Relaxed surfaces of Zr4Ni5Sn4 (P-43m)

Miller indices refer to the conventional cell with roughly a = 6.2 Å. A slab's termination, or an adsorbate's site, needn't be the most stable one. Unless it was free, the lattice is the bulk crystal's, which may come from another functional.

A (100) slab (20 Ni, 16 Sn and 16 Zr atoms), relaxed in r2SCAN:
52
Lattice="6.1591 0 0 0 12.3181 0 0 0 27.3181" pbc="T T F"
Ni 0.054 0.034 7.752
Ni 3.017 9.211 7.802
Sn 1.623 1.599 8.931
Sn 4.626 10.779 8.931
Sn 4.63 4.615 8.994
Zr 1.479 4.659 9.04
Sn 1.445 7.627 8.962
Zr 4.617 7.62 9.047
Zr 4.691 1.553 9.096
Zr 1.545 10.81 9.11
Ni 2.976 3.221 10.457
Ni 3.086 9.061 10.526
Ni 3.113 0.033 10.58
Ni 0.073 3.085 10.612
Ni 3.057 6.153 10.609
Ni 6.108 9.234 10.584
Zr 1.531 1.511 12.13
Sn 4.624 1.576 12.121
Zr 1.498 7.668 12.145
Sn 4.615 7.684 12.142
Sn 1.546 10.765 12.111
Zr 4.634 10.817 12.093
Sn 1.549 4.627 12.169
Zr 4.655 4.639 12.156
Ni 3.073 9.239 13.642
Ni 0.004 12.315 13.637
Ni 3.086 3.08 13.677
Ni 6.155 6.156 13.681
Sn 4.61 10.786 15.149
Sn 1.544 1.525 15.176
Zr 4.661 1.509 15.174
Sn 4.613 4.606 15.207
Zr 1.525 4.658 15.225
Sn 1.535 7.735 15.197
Zr 4.629 7.67 15.189
Zr 1.504 10.798 15.162
Ni 0.051 3.075 16.734
Ni 3.046 6.192 16.738
Ni 6.086 9.244 16.707
Ni 3.102 12.312 16.709
Ni 3.073 2.902 16.792
Ni 3.183 9.38 16.862
Zr 4.614 4.651 18.209
Zr 1.468 7.712 18.222
Zr 1.542 1.461 18.272
Sn 1.529 10.774 18.324
Zr 4.68 10.818 18.278
Sn 4.714 1.468 18.356
Sn 1.533 4.619 18.387
Sn 4.536 7.758 18.387
Ni 3.142 3.052 19.516
Ni 6.105 6.193 19.566

A (100) slab (10 Ni, 8 Sn and 8 Zr atoms), relaxed in r2SCAN with the first 13 atoms held:
26
Lattice="6.1591 0 0 0 6.1591 0 0 0 25.8067" pbc="T T F"
Ni 3.08 0 10.58
Ni 0 3.08 10.58
Ni 3.08 3.08 10.58
Sn 1.54 1.54 12.119
Zr 4.648 1.511 12.148
Zr 1.511 4.648 12.148
Sn 4.619 4.619 12.119
Ni 0 0 13.659
Ni 3.08 3.08 13.659
Zr 1.511 1.511 15.17
Sn 4.619 1.54 15.199
Sn 1.54 4.619 15.199
Zr 4.648 4.648 15.17
Ni 0 0 7.702
Ni 3.08 3.08 7.727
Sn 4.624 1.535 8.967
Sn 1.535 4.624 8.967
Zr 1.526 1.526 9.061
Zr 4.633 4.633 9.061
Ni 3.08 0 16.713
Ni 0 3.08 16.713
Ni 3.08 3.08 16.919
Zr 4.664 1.495 18.241
Zr 1.495 4.664 18.241
Sn 1.528 1.528 18.349
Sn 4.631 4.631 18.349

A (110) slab (15 Ni, 12 Sn and 12 Zr atoms, net moment 2.6 μB), relaxed in r2SCAN with the first 13 atoms held:
39
Lattice="6.1591 0 0 0 8.7102 0 0 0 25.9279" pbc="T T F"
Zr 1.511 0 11.935
Sn 4.619 0 11.894
Ni 3.08 2.178 11.895
Zr 1.511 4.355 11.855
Sn 4.619 4.355 11.896
Ni 3.08 6.533 11.895
Ni 0 0 14.073
Zr 4.648 2.137 14.073
Sn 1.54 2.178 14.073
Ni 0 4.355 14.073
Ni 3.08 4.355 14.073
Sn 1.54 6.532 14.073
Zr 4.648 6.573 14.073
Sn 4.557 0 7.433
Sn 4.623 4.355 7.449
Zr 1.498 0 7.543
Ni 3.038 2.175 7.737
Zr 1.561 4.355 7.656
Ni 3.038 6.536 7.737
Ni 2.999 0 9.591
Ni 0.053 0 9.71
Zr 4.628 2.22 9.707
Ni 0.023 4.355 9.696
Zr 4.628 6.49 9.707
Sn 1.498 2.185 9.753
Sn 1.498 6.525 9.753
Zr 1.476 0 16.214
Sn 4.582 0 16.209
Sn 4.624 4.355 16.245
Ni 3.093 2.169 16.277
Zr 1.531 4.355 16.332
Ni 3.093 6.541 16.277
Ni 6.093 0 18.268
Ni 0.024 4.355 18.34
Ni 3.041 0 18.401
Zr 4.624 2.202 18.369
Zr 4.624 6.508 18.369
Sn 1.508 2.142 18.54
Sn 1.508 6.569 18.54

A (111) slab (15 Ni, 12 Sn and 12 Zr atoms, net moment 0.4 μB), relaxed in r2SCAN with the first 13 atoms held:
39
Lattice="8.7102 0 0 4.3551 7.5433 0 0 0 24.8279" pbc="T T F"
Zr 2.218 1.28 11.121
Zr 6.493 1.28 11.121
Zr 4.355 4.983 11.121
Zr 8.71 5.029 11.056
Ni 4.355 2.514 11.994
Ni 8.71 2.514 11.994
Ni 6.533 6.286 11.994
Ni 10.888 6.286 11.994
Sn 0 0 12.882
Sn 6.533 3.772 12.883
Sn 10.887 3.772 12.883
Sn 8.71 7.542 12.883
Ni 8.71 5.029 13.772
Zr 0 0 7.549
Zr 4.355 0.002 7.68
Zr 2.18 3.77 7.68
Zr 6.531 3.77 7.68
Ni 8.71 5.029 8.342
Ni 2.183 1.261 8.402
Ni 6.527 1.261 8.402
Ni 4.355 5.022 8.402
Sn 4.355 2.514 9.329
Sn 8.71 2.537 9.324
Sn 6.552 6.275 9.324
Sn 10.868 6.275 9.324
Ni 0 0 9.974
Zr 4.355 2.514 14.575
Zr 8.71 2.463 14.728
Zr 6.488 6.312 14.728
Zr 10.932 6.312 14.728
Ni 0 0 15.605
Ni 4.355 0.021 15.557
Ni 2.195 3.761 15.557
Ni 6.515 3.761 15.557
Sn 2.194 1.266 16.355
Sn 6.517 1.266 16.355
Sn 4.355 5.01 16.355
Sn 8.71 5.029 16.373
Ni 4.355 2.514 16.964

A (210) slab (20 Ni, 16 Sn and 16 Zr atoms, net moment 0.8 μB), relaxed in r2SCAN with the first 18 atoms held:
52
Lattice="6.1591 0 0 0 13.7721 0 0 0 26.0177" pbc="T T F"
Zr 1.511 11.694 10.981
Ni 3.08 0 11.632
Ni 0 6.886 11.632
Ni 3.08 6.886 11.632
Zr 1.511 2.078 12.282
Sn 4.619 2.066 12.321
Sn 1.54 8.951 12.32
Zr 4.648 8.99 12.333
Ni 3.08 4.132 13.009
Ni 0 11.018 13.009
Zr 1.511 6.185 13.735
Sn 4.619 6.198 13.697
Zr 4.648 13.045 13.685
Sn 1.54 13.084 13.698
Ni 0 1.377 14.386
Ni 3.08 1.377 14.386
Ni 3.08 8.263 14.386
Zr 1.511 10.342 15.037
Ni 3.204 1.298 7.76
Sn 4.724 3.47 8.066
Sn 1.595 10.442 8.158
Zr 4.644 10.279 8.332
Zr 1.654 3.338 8.359
Ni 3.318 12.483 8.544
Ni 3.064 5.431 9.045
Ni 6.049 12.316 9.01
Sn 1.502 0.56 9.529
Sn 4.613 7.517 9.468
Zr 1.503 7.647 9.518
Zr 4.632 0.735 9.634
Ni 0.071 2.746 10.24
Ni 3.088 9.612 10.308
Zr 4.625 4.751 10.908
Sn 1.49 4.848 10.958
Sn 4.56 11.71 10.98
Sn 1.487 3.428 15.029
Sn 4.594 10.304 15.005
Zr 4.628 3.5 15.069
Ni 3.109 12.398 15.739
Ni 0.043 5.503 15.759
Zr 1.531 0.629 16.467
Zr 4.565 7.455 16.482
Sn 1.51 7.636 16.537
Sn 4.612 0.774 16.567
Ni 3.044 2.821 16.931
Ni 6.071 9.666 16.982
Ni 3.222 9.654 17.122
Zr 1.672 4.9 17.626
Zr 4.674 11.736 17.671
Sn 4.722 4.72 17.888
Sn 1.597 11.544 17.921
Ni 0.084 13.575 18.329

A (221) slab (25 Ni, 20 Sn and 20 Zr atoms, net moment 2 μB), relaxed in r2SCAN with the first 26 atoms held:
65
Lattice="8.7102 0 0 4.3551 13.0654 0 0 0 25.8256" pbc="T T F"
Ni 4.355 4.355 11.14
Ni 8.71 4.355 11.14
Zr 8.71 12.326 11.606
Sn 2.177 5.807 11.653
Sn 6.533 5.807 11.653
Zr 4.355 12.299 11.682
Ni 2.178 0.726 12.167
Ni 6.533 0.726 12.167
Ni 8.71 7.259 12.167
Sn 4.355 2.177 12.68
Sn 8.71 2.177 12.679
Zr 6.493 8.737 12.689
Zr 10.928 8.737 12.689
Ni 4.355 10.162 13.193
Ni 8.71 10.162 13.193
Zr 8.71 5.041 13.735
Zr 4.355 5.068 13.659
Sn 6.533 11.614 13.707
Sn 10.887 11.614 13.707
Ni 4.355 0 14.22
Ni 2.178 6.533 14.22
Ni 6.533 6.533 14.22
Zr 2.137 1.478 14.742
Zr 6.573 1.478 14.742
Sn 4.355 7.984 14.733
Sn 8.71 7.984 14.732
Zr 8.71 0.67 7.643
Zr 4.355 0.774 7.811
Ni 2.154 2.047 8.257
Ni 6.556 2.047 8.257
Sn 8.71 3.656 8.407
Sn 4.355 3.677 8.492
Zr 6.533 10.143 8.7
Zr 10.887 10.143 8.7
Ni 4.355 11.553 9.084
Ni 8.71 11.56 9.052
Zr 4.355 6.497 9.633
Zr 8.71 6.502 9.574
Sn 6.524 12.975 9.639
Sn 10.896 12.975 9.639
Ni 8.71 1.522 9.99
Ni 6.541 7.963 10.1
Ni 10.879 7.963 10.1
Zr 2.233 2.92 10.644
Zr 6.477 2.92 10.644
Sn 4.355 9.391 10.627
Sn 8.71 9.42 10.622
Ni 4.355 2.904 15.215
Ni 8.71 2.901 15.289
Zr 4.355 10.846 15.661
Zr 8.71 10.862 15.836
Sn 2.191 4.299 15.851
Sn 6.519 4.299 15.851
Ni 4.355 5.75 16.236
Ni 6.505 12.294 16.293
Ni 10.915 12.294 16.293
Sn 4.355 0.708 16.72
Sn 8.71 0.656 16.687
Zr 6.58 7.197 16.736
Zr 10.841 7.197 16.736
Ni 4.355 8.657 17.15
Ni 8.71 8.719 17.194
Sn 6.501 10.031 17.704
Sn 10.919 10.031 17.704
Ni 4.355 11.448 17.963

A (310) slab (30 Ni, 24 Sn and 24 Zr atoms, net moment 0.2 μB), relaxed in r2SCAN with the first 32 atoms held:
78
Lattice="6.1591 0 0 0 19.4767 0 0 0 26.7219" pbc="T T F"
Sn 1.54 3.896 11.414
Zr 4.648 3.859 11.395
Ni 3.08 8.765 11.413
Sn 1.54 13.633 11.413
Zr 4.648 13.67 11.431
Ni 3.08 18.503 11.413
Zr 1.511 0.992 12.351
Sn 4.619 0.973 12.388
Ni 0 5.843 12.387
Ni 3.08 5.843 12.387
Zr 1.511 10.694 12.423
Sn 4.619 10.713 12.386
Ni 0 15.581 12.387
Zr 4.648 17.493 13.343
Ni 3.08 2.922 13.361
Sn 1.54 7.79 13.361
Zr 4.648 7.827 13.379
Ni 3.08 12.66 13.361
Sn 1.54 17.53 13.361
Ni 0 0 14.335
Ni 3.08 0 14.335
Sn 4.619 4.87 14.334
Ni 0 9.738 14.335
Zr 1.511 14.625 14.299
Sn 4.619 14.607 14.335
Zr 1.511 4.851 14.371
Sn 1.54 1.947 15.308
Zr 4.648 1.984 15.327
Ni 3.08 6.817 15.309
Sn 1.54 11.687 15.309
Zr 4.648 11.65 15.291
Ni 3.08 16.555 15.309
Sn 1.598 15.712 7.488
Zr 4.651 15.537 7.658
Ni 3.207 0.866 7.759
Ni 3.321 17.696 8.146
Sn 4.717 2.976 8.384
Sn 4.653 12.642 8.424
Zr 1.486 12.807 8.435
Zr 1.646 2.804 8.622
Ni 6.04 17.448 8.61
Ni 0.003 7.92 8.677
Sn 1.589 9.774 9.365
Sn 1.503 19.368 9.408
Zr 4.632 0.042 9.54
Zr 4.66 9.749 9.528
Ni 3.077 14.577 9.514
Ni 3.072 4.758 9.605
Ni 2.959 11.792 10.2
Sn 4.58 6.77 10.317
Ni 0.073 1.95 10.422
Zr 1.504 6.854 10.427
Zr 1.493 16.545 10.446
Ni 0.049 11.685 10.455
Sn 4.549 16.557 10.479
Sn 4.58 8.761 16.205
Ni 0.053 3.893 16.282
Zr 1.487 8.756 16.268
Ni 0.055 13.634 16.271
Zr 1.482 18.481 16.294
Ni 3.035 13.551 16.371
Sn 4.558 18.557 16.387
Ni 3.054 1.079 17.108
Ni 3.107 10.708 17.216
Zr 4.638 15.584 17.2
Zr 4.564 5.728 17.276
Sn 1.515 5.914 17.362
Sn 1.543 15.591 17.356
Zr 1.668 3.058 18.066
Ni 6.03 7.837 18.096
Ni 6.113 17.448 18.053
Sn 4.732 2.827 18.286
Ni 3.338 7.871 18.257
Zr 1.576 12.542 18.265
Sn 4.736 12.63 18.306
Ni 3.143 14.465 18.937
Zr 4.717 9.803 19.088
Sn 1.609 9.599 19.24
